Relaxed point defects in LiMgH3 (R3c)

Each is one defect in a periodic cell, named by the atoms that it adds and removes. Nearby atoms may have rearranged, and its site needn't be the most stable one. Unless it was free, the lattice is the bulk crystal's, which may come from another functional.

Ca in place of one Li atom (CaH48Li15Mg16, charge +1), loosely relaxed in r2SCAN:
80
Lattice="-4.938 -8.5528 0 -9.8759 0 0 -4.938 -2.8509 -8.8658" pbc="T T T"
Mg -4.936 -2.85 -8.858
H -15.549 -9.855 -8.004
H -13.328 -8.542 -8.007
H -8.402 -8.461 -8.037
H -15.574 -7.275 -7.996
H -10.656 -7.316 -8.037
H -13.006 -5.604 -8.035
H -8.1 -5.572 -8.046
H -10.882 -4.227 -8.042
H -8.232 -3.051 -8.028
H -10.516 -10.025 -7.666
H -5.827 -4.092 -7.671
H -13.3 -2.996 -7.668
Li -9.878 -5.702 -7.287
Li -12.415 -10.01 -7.194
Li -17.273 -9.909 -7.189
Li -14.752 -5.746 -7.189
Mg -14.813 -8.55 -6.674
Mg -9.862 -8.413 -6.684
Mg -12.23 -4.35 -6.679
Mg -7.538 -4.341 -6.681
H -14.089 -7.06 -5.763
H -9.11 -6.914 -5.834
H -11.312 -5.746 -5.82
H -9.199 -4.435 -5.82
H -13.886 -9.903 -5.745
H -8.754 -9.629 -5.743
H -11.521 -8.763 -5.726
H -16.453 -8.675 -5.749
H -6.392 -5.6 -5.732
H -13.833 -4.706 -5.734
H -7.046 -2.762 -5.744
H -11.694 -2.728 -5.744
Ca -4.944 -2.859 -5.584
Li -12.328 -7.142 -4.999
Li -7.399 -7.112 -4.999
Li -9.901 -2.852 -5.003
Mg -9.876 -5.7 -4.46
Mg -17.201 -9.894 -4.403
Mg -12.472 -9.947 -4.398
Mg -14.78 -5.822 -4.399
H -5.595 -4.167 -3.661
H -3.48 -2.762 -3.67
H -5.758 -1.632 -3.654
H -10.859 -7.097 -3.579
H -8.181 -5.855 -3.573
H -10.606 -4.157 -3.583
H -13.078 -8.422 -3.503
H -8.095 -8.403 -3.527
H -5.926 -7.115 -3.51
H -13.119 -5.907 -3.506
H -8.438 -2.809 -3.528
H -10.64 -1.581 -3.499
Li -9.869 -8.558 -2.844
Li -12.355 -4.287 -2.839
Li -7.403 -4.269 -2.837
Li -14.815 -8.554 -2.73
Mg -4.935 -2.849 -2.309
Mg -12.319 -7.123 -2.211
Mg -7.425 -7.109 -2.216
Mg -9.885 -2.877 -2.216
H -9.118 -7.279 -1.355
H -11.615 -5.559 -1.365
H -6.665 -5.593 -1.353
H -8.881 -4.255 -1.357
H -3.919 -4.186 -1.396
H -6.6 -3.057 -1.392
H -4.267 -1.295 -1.41
H -11.386 -8.532 -1.342
H -6.429 -8.478 -1.257
H -14.002 -7.294 -1.254
H -11.557 -2.974 -1.33
H -9.186 -1.318 -1.27
Li -9.872 -5.703 -0.584
Li -4.871 -5.628 -0.648
Li -7.373 -1.519 -0.642
Li -2.556 -1.409 -0.637
Mg -9.904 -8.53 -0.052
Mg -12.308 -4.264 -0.048
Mg -7.414 -4.315 -0.049

Ca in place of one Li atom (CaH48Li15Mg16, charge -1), loosely relaxed in r2SCAN:
80
Lattice="-4.938 -8.5528 0 -9.8759 0 0 -4.938 -2.8509 -8.8658" pbc="T T T"
Mg -14.808 -11.4 -8.858
Mg -5.017 -2.987 -8.801
H -6.012 -4.526 -8.255
H -15.56 -7.364 -8.063
H -13.321 -8.574 -8.046
H -8.405 -8.45 -7.999
H -10.649 -7.269 -8.04
H -13.028 -5.619 -8.046
H -8.164 -5.586 -8.044
H -10.917 -4.201 -7.977
H -8.188 -3.045 -7.996
H -15.551 -9.89 -7.945
H -10.545 -9.979 -7.767
H -13.317 -3.003 -7.695
Li -14.864 -5.743 -7.279
Li -12.357 -10.039 -7.189
Li -9.847 -5.604 -7.22
Li -17.31 -9.853 -7.078
Mg -14.791 -8.525 -6.661
Mg -7.307 -4.345 -6.675
Mg -9.997 -8.367 -6.618
Mg -12.371 -4.36 -6.639
H -14.152 -4.682 -5.979
H -6.453 -5.932 -5.908
H -11.714 -8.448 -5.78
H -14.076 -7.023 -5.799
H -9.184 -6.866 -5.808
H -11.327 -5.651 -5.777
H -9.083 -4.389 -5.807
H -6.863 -2.615 -5.777
H -13.874 -9.882 -5.744
H -8.785 -9.423 -5.658
H -16.407 -8.691 -5.704
H -11.901 -2.682 -5.663
Ca -4.756 -2.75 -5.345
Li -7.48 -7.176 -5.041
Li -12.399 -6.983 -4.953
Li -9.869 -2.818 -4.998
Mg -12.379 -9.859 -4.465
Mg -14.86 -5.744 -4.532
Mg -9.849 -5.66 -4.455
Mg -7.325 -9.851 -4.284
H -5.61 -4.145 -3.658
H -8.159 -5.799 -3.562
H -10.561 -4.138 -3.582
H -5.687 -1.559 -3.554
H -13.058 -8.424 -3.477
H -8.091 -8.315 -3.491
H -10.838 -7.059 -3.546
H -5.898 -7.075 -3.516
H -13.186 -5.933 -3.513
H -8.398 -2.75 -3.541
H -3.398 -2.804 -3.518
H -10.593 -1.556 -3.486
Li -7.392 -4.21 -2.86
Li -9.824 -8.556 -2.805
Li -12.376 -4.372 -2.845
Li -14.771 -8.516 -2.702
Mg -12.338 -7.148 -2.188
Mg -7.389 -7.075 -2.216
Mg -9.886 -2.861 -2.207
Mg -4.873 -2.871 -2.248
H -11.621 -5.599 -1.352
H -8.875 -4.254 -1.353
H -3.963 -4.304 -1.359
H -11.61 -3.068 -1.417
H -6.584 -3.039 -1.369
H -11.34 -8.526 -1.318
H -6.431 -8.506 -1.316
H -9.079 -7.285 -1.31
H -6.641 -5.581 -1.337
H -9.149 -1.339 -1.297
H -4.242 -1.33 -1.308
H -13.99 -7.384 -1.206
Li -9.879 -5.722 -0.557
Li -7.37 -1.488 -0.617
Li -2.524 -1.491 -0.575
Li -4.865 -5.761 -0.537
Mg -12.334 -4.271 -0.031
Mg -7.395 -4.314 -0.038

Ca in place of one Li atom (CaH48Li15Mg16, atomic moments summing to 0.3 μB), loosely relaxed in r2SCAN:
80
Lattice="-4.938 -8.5528 0 -9.8759 0 0 -4.938 -2.8509 -8.8658" pbc="T T T"
Mg -4.98 -2.892 -8.846
H -13.033 -5.601 -8.051
H -15.559 -9.873 -7.972
H -13.334 -8.55 -8.023
H -8.413 -8.457 -8.027
H -15.574 -7.319 -8.029
H -10.657 -7.27 -8.043
H -8.146 -5.574 -8.032
H -5.967 -4.296 -8.029
H -10.911 -4.203 -8.007
H -8.22 -3.036 -7.99
H -10.557 -9.96 -7.785
H -13.343 -2.993 -7.662
Li -12.38 -10.009 -7.178
Li -14.826 -5.714 -7.223
Li -9.867 -5.649 -7.242
Li -17.305 -9.881 -7.131
Mg -14.81 -8.539 -6.667
Mg -9.918 -8.395 -6.678
Mg -12.308 -4.36 -6.668
Mg -7.42 -4.341 -6.662
H -14.081 -7.063 -5.771
H -9.153 -6.894 -5.82
H -6.427 -5.787 -5.819
H -11.323 -5.702 -5.803
H -13.951 -4.725 -5.826
H -9.145 -4.413 -5.809
H -6.924 -2.713 -5.764
H -13.879 -9.903 -5.748
H -8.763 -9.518 -5.724
H -16.432 -8.689 -5.72
H -11.586 -8.642 -5.75
H -11.815 -2.721 -5.692
Ca -4.81 -2.783 -5.365
Li -12.348 -7.093 -4.973
Li -7.443 -7.137 -5.016
Li -9.907 -2.843 -5.005
Mg -14.818 -5.797 -4.461
Mg -9.866 -5.68 -4.457
Mg -12.431 -9.931 -4.427
Mg -7.328 -9.856 -4.334
H -10.848 -7.075 -3.559
H -8.17 -5.825 -3.569
H -5.588 -4.168 -3.63
H -10.587 -4.147 -3.578
H -5.741 -1.598 -3.577
H -13.061 -8.427 -3.498
H -8.098 -8.348 -3.505
H -5.912 -7.098 -3.51
H -13.143 -5.915 -3.519
H -8.426 -2.799 -3.541
H -3.424 -2.765 -3.549
H -10.613 -1.564 -3.5
Li -9.847 -8.553 -2.817
Li -12.362 -4.321 -2.832
Li -7.392 -4.24 -2.843
Li -14.789 -8.532 -2.723
Mg -12.329 -7.13 -2.202
Mg -7.409 -7.087 -2.212
Mg -9.885 -2.863 -2.213
Mg -4.9 -2.85 -2.244
H -11.625 -5.57 -1.359
H -8.885 -4.25 -1.354
H -3.943 -4.242 -1.362
H -11.578 -3.009 -1.357
H -6.599 -3.04 -1.376
H -11.364 -8.519 -1.326
H -6.429 -8.483 -1.303
H -9.104 -7.27 -1.328
H -6.662 -5.574 -1.349
H -9.163 -1.316 -1.301
H -4.24 -1.294 -1.346
H -13.995 -7.328 -1.24
Li -9.889 -5.702 -0.568
Li -4.884 -5.688 -0.604
Li -7.376 -1.5 -0.647
Li -2.499 -1.433 -0.558
Mg -9.883 -8.534 -0.018
Mg -12.331 -4.26 -0.031
Mg -7.413 -4.307 -0.042
